Relaxed crystal structures

CaMn(BO3)2 (R-3), relaxed in r2SCAN:
{"group": "R-3", "cell": {"a": 4.715, "c": 15.604}, "sites": [["Ca", "3a", 0, 0, 0], ["Mn", "3b", 0, 0, 0.5], ["B", "6c", 0, 0, 0.2332], ["O", "18f", 0.2656, -0.0457, 0.2377]]}

CaCo(BO3)2 (R-3), relaxed in r2SCAN:
{"group": "R-3", "cell": {"a": 4.684, "c": 15.434}, "sites": [["Ca", "3a", 0, 0, 0], ["Co", "3b", 0, 0, 0.5], ["B", "6c", 0, 0, 0.2312], ["O", "18f", 0.2686, -0.044, 0.2365]]}

CaCoO(AsO4) (C2/c), relaxed in r2SCAN:
{"group": "C2/c", "cell": {"a": 6.702, "b": 8.953, "c": 6.784, "beta": 111.79}, "sites": [["Ca", "4e", 0, 0.3279, 0.25], ["Co", "4a", 0, 0, 0], ["As", "4e", 0, 0.6775, 0.25], ["O", "4e", 0, 0.0655, 0.25], ["O", "8f", 0.1174, 0.2165, 0.6166], ["O", "8f", 0.1744, 0.437, 0.9315]]}

CaCoO(AsO4) (C2/c), no spin, relaxed in r2SCAN:
{"group": "C2/c", "cell": {"a": 6.533, "b": 8.675, "c": 6.94, "beta": 114.11}, "sites": [["Ca", "4e", 0, 0.3261, 0.25], ["Co", "4a", 0, 0, 0], ["As", "4e", 0, 0.6869, 0.25], ["O", "4e", 0, 0.0767, 0.25], ["O", "8f", 0.108, 0.2046, 0.6105], ["O", "8f", 0.1882, 0.4335, 0.9294]]}

CaMn(BO3)2 (C2/c), relaxed in r2SCAN:
{"group": "C2/c", "cell": {"a": 8.914, "b": 8.237, "c": 4.894, "beta": 105.59}, "sites": [["Ca", "4e", 0, 0.3231, 0.25], ["Mn", "4e", 0, 0.895, 0.25], ["B", "8f", 0.2902, 0.082, 0.2152], ["O", "8f", 0.1161, 0.0799, 0.1365], ["O", "8f", 0.3574, 0.2456, 0.3008], ["O", "8f", 0.345, 0.0202, 0.9782]]}

CaMn(BO3)2 (R-3c), relaxed in r2SCAN:
{"group": "R-3c", "cell": {"a": 4.701, "c": 31.546}, "sites": [["Ca", "6a", 0, 0, 0.25], ["Mn", "6b", 0, 0, 0], ["B", "12c", 0, 0, 0.3662], ["O", "36f", 0.0662, 0.711, 0.0352]]}
